Relaxed structures: Fd-3m YNi2(100) on P63/mmc Mg(0001)

5 cells of YNi2(100) on 15 of Mg(0001), with [031] along [7-5-20]; the film is strained by +2.8% and −1.1% in the plane and −0.7% along its normal. The learned potential PET-MAD placed the film on the substrate, for up to three pairs of terminations. DFT then relaxed up to 6 Å on each side of the interface, with the rest of the substrate held and the rest of the film rigid, and the same atoms of each slab alone.

The interface (75 Mg, 70 Ni and 35 Y atoms), relaxed in r2SCAN+rVV10:
180
Lattice="-3.1418 10.8834 0 -10.9962 -2.7208 0 0 0 38.4" pbc="T T F"
Mg -9.425 -1.814 7.291
Mg -10.996 0.907 7.291
Mg -7.854 0.907 7.291
Mg -4.712 0.907 7.291
Mg -1.571 0.907 7.291
Mg -12.567 3.628 7.291
Mg -9.425 3.628 7.291
Mg -6.283 3.628 7.291
Mg -3.142 3.628 7.291
Mg -10.996 6.349 7.291
Mg -7.854 6.349 7.291
Mg -4.713 6.349 7.291
Mg -9.425 9.07 7.291
Mg -6.283 9.07 7.291
Mg -3.142 9.07 7.291
Mg -10.995 -0.908 9.907
Mg -7.853 -0.908 9.907
Mg -4.711 -0.908 9.907
Mg -9.424 1.813 9.907
Mg -6.282 1.813 9.907
Mg -3.14 1.813 9.907
Mg -10.995 4.534 9.907
Mg -7.853 4.534 9.907
Mg -4.711 4.534 9.907
Mg -1.57 4.534 9.907
Mg -12.566 7.255 9.907
Mg -9.424 7.255 9.907
Mg -6.282 7.255 9.907
Mg -3.14 7.255 9.907
Mg -4.711 9.975 9.907
Mg -9.425 -1.814 12.505
Mg -10.996 0.907 12.505
Mg -7.854 0.907 12.505
Mg -4.713 0.907 12.505
Mg -1.571 0.907 12.505
Mg -12.567 3.628 12.505
Mg -9.425 3.628 12.505
Mg -6.283 3.628 12.505
Mg -3.142 3.628 12.505
Mg -10.996 6.349 12.505
Mg -7.854 6.349 12.505
Mg -4.713 6.349 12.505
Mg -9.425 9.07 12.505
Mg -6.283 9.069 12.505
Mg -3.142 9.069 12.505
Mg -3.158 1.827 15.027
Mg -9.416 1.864 15.004
Mg -1.538 4.439 14.993
Mg -10.959 4.569 15.009
Mg -7.833 4.569 14.963
Mg -3.143 7.23 15.037
Mg -10.981 -0.934 15.061
Mg -7.938 -0.868 15.133
Mg -4.663 4.538 15.079
Mg -12.579 7.207 15.145
Mg -9.465 7.261 15.104
Mg -4.764 10.014 15.128
Mg -4.762 -0.932 15.238
Mg -6.326 1.807 15.152
Mg -6.242 7.28 15.175
Mg -12.369 3.437 17.305
Mg -9.371 3.678 17.534
Mg -6.328 3.861 17.491
Mg -10.624 0.916 17.597
Mg -4.565 1.116 17.637
Mg -1.575 1.201 17.633
Mg -7.915 6.259 17.575
Mg -9.825 8.908 17.691
Mg -3.491 8.892 17.666
Mg -9.722 -2.184 17.799
Mg -2.986 3.773 17.832
Mg -4.636 6.25 17.784
Mg -11.248 6.119 18.126
Mg -6.842 8.825 18.725
Mg -7.402 1.436 18.847
Ni -12.03 1.063 19.739
Ni -9.948 2.548 19.72
Ni -8.046 4.219 19.661
Ni -6.293 6.091 19.723
Ni -2.788 2.113 19.788
Ni -13.309 6.611 19.825
Ni -4.449 7.757 19.831
Ni -11.459 8.145 19.837
Ni -6.498 -1.015 19.933
Ni -4.644 0.457 19.966
Y -12.793 3.788 20.286
Y -1.732 -0.383 20.413
Y -9.435 -0.204 20.422
Y -5.276 3.352 20.35
Y -8.963 7.004 20.42
Ni -8.165 2.517 21.392
Ni -9.912 4.426 21.385
Ni -4.45 5.886 21.448
Ni -6.193 7.79 21.449
Ni -6.508 0.744 21.492
Ni -1.013 2.086 21.522
Ni -2.73 3.938 21.471
Ni -11.594 6.341 21.474
Ni -7.82 9.58 21.503
Ni -13.303 8.265 21.563
Y -10.97 1.942 22.228
Y -7.163 5.123 22.229
Y -3.719 1.339 22.327
Y -3.384 8.412 22.299
Y -10.601 8.992 22.326
Ni -10.162 -0.802 23.213
Ni -1.037 0.264 23.21
Ni -8.293 0.818 23.179
Ni -6.395 2.463 23.185
Ni -4.516 4.082 23.183
Ni -11.722 4.594 23.154
Ni -2.623 5.717 23.161
Ni -9.813 6.217 23.18
Ni -7.95 7.854 23.206
Ni -6.048 9.506 23.194
Y -9.059 3.525 24.045
Y -5.596 -0.277 24.093
Y -1.822 3.006 24.085
Y -5.301 6.782 24.066
Y -12.498 7.329 24.092
Ni -8.347 -0.962 24.947
Ni -2.849 0.399 24.942
Ni -10.075 0.943 24.942
Ni -4.577 2.303 24.947
Ni -11.803 2.847 24.947
Ni -6.305 4.208 24.942
Ni -8.033 6.112 24.947
Ni -2.535 7.473 24.942
Ni -9.761 8.017 24.942
Ni -4.263 9.377 24.947
Y -11.1 -1.642 25.812
Y -7.33 1.623 25.812
Y -3.56 4.888 25.812
Y -10.786 5.433 25.812
Y -7.016 8.697 25.812
Ni -6.543 -1.095 26.7
Ni -4.661 0.531 26.701
Ni -11.887 1.075 26.701
Ni -2.773 2.17 26.7
Ni -9.999 2.714 26.7
Ni -8.117 4.34 26.701
Ni -6.229 5.979 26.7
Ni -13.455 6.523 26.7
Ni -4.347 7.605 26.701
Ni -11.573 8.15 26.701
Y -9.214 -0.008 27.571
Y -5.444 3.257 27.571
Y -12.67 3.801 27.571
Y -8.9 7.066 27.571
Y -5.13 10.331 27.571
Ni -6.442 0.651 28.503
Ni -0.993 2.051 28.506
Ni -8.22 2.595 28.506
Ni -2.672 3.916 28.503
Ni -9.898 4.46 28.503
Ni -4.449 5.86 28.506
Ni -11.675 6.405 28.506
Ni -6.128 7.725 28.503
Ni -13.354 8.269 28.503
Ni -7.905 9.67 28.506
Y -3.719 1.348 29.253
Y -10.945 1.892 29.253
Y -7.174 5.157 29.253
Y -3.404 8.422 29.253
Y -10.63 8.966 29.253
Ni -10.153 -0.803 30.119
Ni -1.057 0.234 30.117
Ni -8.283 0.778 30.117
Ni -6.382 2.462 30.119
Ni -4.513 4.043 30.117
Ni -11.739 4.587 30.117
Ni -2.612 5.727 30.119
Ni -9.838 6.271 30.119
Ni -7.969 7.852 30.117
Ni -6.068 9.536 30.119
Y -5.603 -0.287 31.144
Y -1.833 2.978 31.144
Y -9.059 3.523 31.144
Y -5.289 6.788 31.144
Y -12.515 7.332 31.144

The strained slab of Fd-3m YNi2(100) alone (70 Ni and 35 Y atoms), relaxed in r2SCAN+rVV10:
105
Lattice="-3.1418 10.8834 0 -10.9962 -2.7208 0 0 0 25.6" pbc="T T F"
Ni -6.54 -1.102 7.194
Ni -4.66 0.541 7.194
Ni -11.886 1.086 7.194
Ni -2.77 2.163 7.194
Ni -9.996 2.708 7.194
Ni -8.116 4.351 7.194
Ni -6.226 5.973 7.194
Ni -13.452 6.517 7.194
Ni -4.346 7.616 7.194
Ni -11.572 8.16 7.194
Y -9.214 -0.008 7.494
Y -5.444 3.257 7.494
Y -12.67 3.801 7.494
Y -8.9 7.066 7.494
Y -5.13 10.331 7.494
Ni -6.488 0.7 8.743
Ni -0.943 2.005 8.743
Ni -8.169 2.549 8.743
Ni -2.717 3.965 8.743
Ni -9.944 4.509 8.743
Ni -4.399 5.814 8.743
Ni -11.625 6.358 8.743
Ni -6.173 7.774 8.743
Ni -13.399 8.319 8.743
Ni -7.855 9.623 8.743
Y -3.715 1.353 9.533
Y -10.941 1.897 9.533
Y -7.171 5.162 9.533
Y -3.401 8.427 9.533
Y -10.627 8.971 9.533
Ni -10.156 -0.824 10.432
Ni -1.045 0.264 10.432
Ni -8.271 0.808 10.432
Ni -6.386 2.441 10.432
Ni -4.501 4.073 10.432
Ni -11.727 4.618 10.432
Ni -2.616 5.706 10.432
Ni -9.842 6.25 10.432
Ni -7.957 7.883 10.432
Ni -6.072 9.515 10.432
Y -5.601 -0.278 11.352
Y -1.831 2.987 11.352
Y -9.057 3.531 11.352
Y -5.287 6.796 11.352
Y -12.513 7.34 11.352
Ni -8.349 -0.96 12.203
Ni -2.851 0.4 12.199
Ni -10.077 0.945 12.199
Ni -4.579 2.305 12.203
Ni -11.805 2.849 12.203
Ni -6.307 4.21 12.199
Ni -8.035 6.114 12.203
Ni -2.537 7.474 12.199
Ni -9.763 8.019 12.199
Ni -4.265 9.379 12.203
Y -11.102 -1.64 13.068
Y -7.332 1.625 13.068
Y -3.562 4.89 13.068
Y -10.788 5.434 13.068
Y -7.018 8.699 13.068
Ni -6.545 -1.093 13.956
Ni -4.663 0.533 13.957
Ni -11.889 1.077 13.957
Ni -2.775 2.172 13.956
Ni -10.001 2.716 13.956
Ni -8.119 4.342 13.957
Ni -6.231 5.981 13.956
Ni -13.457 6.525 13.956
Ni -4.349 7.607 13.957
Ni -11.575 8.151 13.957
Y -9.216 -0.006 14.827
Y -5.446 3.259 14.827
Y -12.672 3.803 14.827
Y -8.902 7.068 14.827
Y -5.132 10.333 14.827
Ni -6.444 0.653 15.759
Ni -0.995 2.053 15.762
Ni -8.221 2.597 15.762
Ni -2.674 3.918 15.759
Ni -9.9 4.462 15.759
Ni -4.451 5.862 15.762
Ni -11.677 6.406 15.762
Ni -6.129 7.727 15.759
Ni -13.356 8.271 15.759
Ni -7.907 9.671 15.762
Y -3.72 1.35 16.509
Y -10.946 1.894 16.509
Y -7.176 5.159 16.509
Y -3.406 8.424 16.509
Y -10.632 8.968 16.509
Ni -10.154 -0.801 17.375
Ni -1.059 0.236 17.373
Ni -8.285 0.78 17.373
Ni -6.384 2.464 17.375
Ni -4.515 4.045 17.373
Ni -11.741 4.589 17.373
Ni -2.614 5.729 17.375
Ni -9.84 6.273 17.375
Ni -7.971 7.854 17.373
Ni -6.07 9.538 17.375
Y -5.605 -0.285 18.4
Y -1.835 2.98 18.4
Y -9.061 3.524 18.4
Y -5.29 6.789 18.4
Y -12.517 7.334 18.4

The interface (75 Mg, 70 Ni and 35 Y atoms), relaxed in r2SCAN+rVV10:
180
Lattice="-3.1418 10.8834 0 -10.9962 -2.7208 0 0 0 38.4" pbc="T T F"
Mg -9.425 -1.814 7.146
Mg -10.996 0.907 7.146
Mg -7.854 0.907 7.146
Mg -4.712 0.907 7.146
Mg -1.571 0.907 7.146
Mg -12.567 3.628 7.146
Mg -9.425 3.628 7.146
Mg -6.283 3.628 7.146
Mg -3.142 3.628 7.146
Mg -10.996 6.349 7.146
Mg -7.854 6.349 7.146
Mg -4.713 6.349 7.146
Mg -9.425 9.07 7.146
Mg -6.283 9.07 7.146
Mg -3.142 9.07 7.146
Mg -10.995 -0.908 9.763
Mg -7.853 -0.908 9.763
Mg -4.711 -0.908 9.763
Mg -9.424 1.813 9.763
Mg -6.282 1.813 9.763
Mg -3.14 1.813 9.763
Mg -10.995 4.534 9.763
Mg -7.853 4.534 9.763
Mg -4.711 4.534 9.763
Mg -1.57 4.534 9.763
Mg -12.566 7.255 9.763
Mg -9.424 7.255 9.763
Mg -6.282 7.255 9.763
Mg -3.14 7.255 9.763
Mg -4.711 9.975 9.763
Mg -9.425 -1.814 12.36
Mg -10.996 0.907 12.36
Mg -7.854 0.907 12.36
Mg -4.713 0.907 12.36
Mg -1.571 0.907 12.36
Mg -12.567 3.628 12.36
Mg -9.425 3.628 12.36
Mg -6.283 3.628 12.36
Mg -3.142 3.628 12.36
Mg -10.996 6.349 12.36
Mg -7.854 6.349 12.36
Mg -4.713 6.349 12.36
Mg -9.425 9.07 12.36
Mg -6.283 9.069 12.36
Mg -3.142 9.069 12.36
Mg -9.448 1.844 14.676
Mg -6.274 1.906 14.737
Mg -7.832 4.555 14.823
Mg -10.994 -1.023 14.907
Mg -4.66 -0.918 14.899
Mg -3.163 1.778 14.924
Mg -4.662 4.54 14.854
Mg -12.589 7.182 14.915
Mg -9.514 7.277 14.854
Mg -11.006 4.453 14.976
Mg -1.601 4.468 15.134
Mg -3.226 7.221 15.132
Mg -7.783 -0.722 15.151
Mg -6.463 7.216 15.678
Mg -4.694 9.88 15.922
Mg -10.434 0.839 17.178
Mg -7.967 2.456 17.157
Mg -5.17 0.999 17.262
Mg -9.229 5.495 17.313
Mg -9.158 -2.029 17.477
Mg -5.96 4.661 17.492
Mg -9.032 8.779 17.471
Mg -1.726 1.61 17.561
Mg -12.405 5.438 17.589
Y -4.521 7.46 18.641
Mg -2.002 5.047 18.792
Mg -7.466 -0.039 19.047
Mg -3.907 2.905 19.041
Mg -10.269 3.312 19.048
Mg -3.348 10.31 19.023
Mg -7.478 6.881 19.105
Y -3.656 -0.513 19.734
Y -10.755 -0.163 20.123
Y -10.723 7.082 20.07
Y -7.063 3.238 20.21
Ni -5.977 7.582 21.041
Ni -4.211 9.103 21.045
Ni -11.528 2.397 21.124
Ni -2.357 3.535 21.095
Y -12.874 4.806 21.123
Ni -8.183 -1.196 21.217
Ni -6.258 0.405 21.239
Ni -13.135 8.021 21.189
Ni -4.438 1.993 21.25
Ni -9.708 4.261 21.254
Y -4.682 5.103 21.342
Ni -7.856 5.814 21.273
Y -8.526 8.562 21.927
Y -1.732 0.86 22.008
Y -8.956 1.527 22.1
Ni -9.988 -1.093 22.837
Ni -4.413 0.188 22.817
Ni -6.225 2.211 22.842
Ni -2.367 5.372 22.826
Ni -9.685 6.058 22.803
Ni -4.134 7.33 22.799
Ni -11.298 7.839 22.811
Ni -5.877 9.232 22.821
Ni -11.657 0.736 22.864
Ni -7.871 4.023 22.869
Y -2.934 9.736 23.549
Y -3.528 2.922 23.611
Y -10.814 3.586 23.598
Y -6.766 6.51 23.616
Y -7.182 -0.464 23.709
Ni -4.206 5.55 24.543
Ni -2.632 0.11 24.587
Ni -9.882 0.663 24.613
Ni -0.762 1.713 24.587
Ni -7.992 2.294 24.62
Ni -6.099 3.9 24.589
Ni -11.416 6.139 24.601
Ni -2.338 7.168 24.559
Ni -9.524 7.728 24.583
Ni -7.652 9.331 24.585
Y -4.99 8.304 25.443
Y -9.117 -2.079 25.464
Y -5.29 1.197 25.467
Y -1.526 4.449 25.458
Y -8.768 5.009 25.457
Ni -6.33 -1.389 26.32
Ni -0.832 -0.028 26.325
Ni -8.058 0.516 26.325
Ni -2.56 1.876 26.32
Ni -9.786 2.42 26.32
Ni -4.288 3.781 26.325
Ni -11.514 4.325 26.325
Ni -6.016 5.685 26.32
Ni -13.242 6.23 26.32
Ni -7.744 7.59 26.325
Y -3.584 -0.709 27.192
Y -10.81 -0.164 27.192
Y -7.04 3.1 27.192
Y -3.27 6.365 27.192
Y -10.496 6.91 27.192
Ni -8.125 -1.241 28.081
Ni -6.268 0.367 28.083
Ni -4.355 2.024 28.081
Ni -11.581 2.568 28.081
Ni -2.498 3.632 28.083
Ni -9.724 4.176 28.083
Ni -7.811 5.833 28.081
Ni -5.954 7.441 28.083
Ni -13.18 7.985 28.083
Ni -4.041 9.098 28.081
Y -1.697 0.924 28.975
Y -8.923 1.468 28.975
Y -5.153 4.733 28.975
Y -12.379 5.277 28.975
Y -8.609 8.542 28.975
Ni -9.922 -1.14 29.764
Ni -4.464 0.268 29.765
Ni -11.69 0.812 29.765
Ni -6.152 2.125 29.764
Ni -7.92 4.077 29.765
Ni -2.381 5.39 29.764
Ni -9.607 5.934 29.764
Ni -4.15 7.342 29.765
Ni -11.376 7.886 29.765
Ni -5.837 9.199 29.764
Y -7.193 -0.436 30.985
Y -3.423 2.829 30.985
Y -10.649 3.373 30.985
Y -6.879 6.638 30.985
Y -3.109 9.903 30.985
Ni -2.621 0.125 31.324
Ni -9.847 0.669 31.324
Ni -0.763 1.723 31.322
Ni -7.99 2.267 31.322
Ni -6.077 3.934 31.324
Ni -4.219 5.532 31.322
Ni -11.445 6.076 31.322
Ni -2.307 7.199 31.324
Ni -9.533 7.743 31.324
Ni -7.675 9.341 31.322

The strained slab of Fd-3m YNi2(100) alone (70 Ni and 35 Y atoms), relaxed in r2SCAN+rVV10:
105
Lattice="-3.1418 10.8834 0 -10.9962 -2.7208 0 0 0 25.6" pbc="T T F"
Y -6.722 6.854 6.697
Y -7.254 3.226 7.694
Y -2.974 6.352 7.724
Y -10.518 6.567 7.694
Y -11.273 -0.603 8.13
Y -3.037 -0.211 8.154
Ni -2.546 3.688 8.65
Ni -3.861 9.007 8.601
Ni -8.077 -1.279 8.743
Ni -6.343 0.444 8.75
Ni -4.517 2.152 8.664
Ni -7.91 5.768 8.659
Ni -13.004 7.882 8.688
Ni -11.604 2.621 8.794
Ni -9.759 4.118 8.755
Ni -5.777 7.562 8.773
Y -8.571 8.587 9.358
Y -8.975 1.396 9.54
Y -5.102 4.726 9.584
Y -12.475 5.403 9.889
Ni -9.863 -1.077 10.39
Ni -4.529 0.216 10.369
Ni -11.602 0.787 10.399
Ni -6.234 2.192 10.361
Ni -7.885 4.024 10.378
Ni -2.418 5.405 10.403
Ni -9.654 5.998 10.379
Ni -4.07 7.283 10.394
Ni -11.271 7.864 10.369
Ni -5.984 9.258 10.434
Y -3.098 2.467 10.92
Y -3.596 10.413 10.853
Y -7.164 -0.455 11.309
Y -10.634 3.361 11.314
Y -6.909 6.647 11.269
Ni -9.535 7.722 12.145
Ni -2.727 0.077 12.24
Ni -9.835 0.653 12.179
Ni -0.708 1.817 12.239
Ni -7.97 2.293 12.165
Ni -6.091 3.924 12.16
Ni -4.212 5.534 12.171
Ni -11.387 6.099 12.242
Ni -7.697 9.355 12.161
Ni -2.332 7.149 12.251
Y -9.154 -2.177 12.989
Y -5.255 1.293 13.017
Y -1.634 4.419 13.024
Y -4.889 8.311 12.994
Y -8.749 5.007 13.069
Ni -6.328 -1.389 13.911
Ni -0.83 -0.029 13.916
Ni -8.056 0.516 13.916
Ni -2.558 1.876 13.911
Ni -9.784 2.42 13.911
Ni -4.286 3.781 13.916
Ni -11.512 4.325 13.916
Ni -6.014 5.685 13.911
Ni -13.24 6.229 13.911
Ni -7.742 7.59 13.916
Y -3.582 -0.709 14.783
Y -10.808 -0.165 14.783
Y -7.038 3.1 14.783
Y -3.268 6.365 14.783
Y -10.494 6.91 14.783
Ni -8.123 -1.241 15.672
Ni -6.266 0.367 15.674
Ni -4.353 2.024 15.672
Ni -11.579 2.568 15.672
Ni -2.496 3.632 15.674
Ni -9.722 4.176 15.674
Ni -7.809 5.833 15.672
Ni -5.952 7.441 15.674
Ni -13.178 7.985 15.674
Ni -4.039 9.098 15.672
Y -1.695 0.924 16.566
Y -8.921 1.468 16.566
Y -5.151 4.733 16.566
Y -12.377 5.277 16.566
Y -8.607 8.542 16.566
Ni -9.92 -1.14 17.355
Ni -4.462 0.268 17.356
Ni -11.688 0.812 17.356
Ni -6.15 2.125 17.355
Ni -7.918 4.077 17.356
Ni -2.379 5.39 17.355
Ni -9.606 5.934 17.355
Ni -4.148 7.342 17.356
Ni -11.374 7.886 17.356
Ni -5.835 9.199 17.355
Y -7.191 -0.436 18.576
Y -3.421 2.829 18.576
Y -10.647 3.373 18.576
Y -6.877 6.638 18.576
Y -3.107 9.903 18.576
Ni -2.619 0.125 18.915
Ni -9.845 0.669 18.915
Ni -0.762 1.723 18.913
Ni -7.988 2.267 18.913
Ni -6.075 3.934 18.915
Ni -4.218 5.532 18.913
Ni -11.444 6.076 18.913
Ni -2.305 7.199 18.915
Ni -9.531 7.743 18.915
Ni -7.673 9.341 18.913
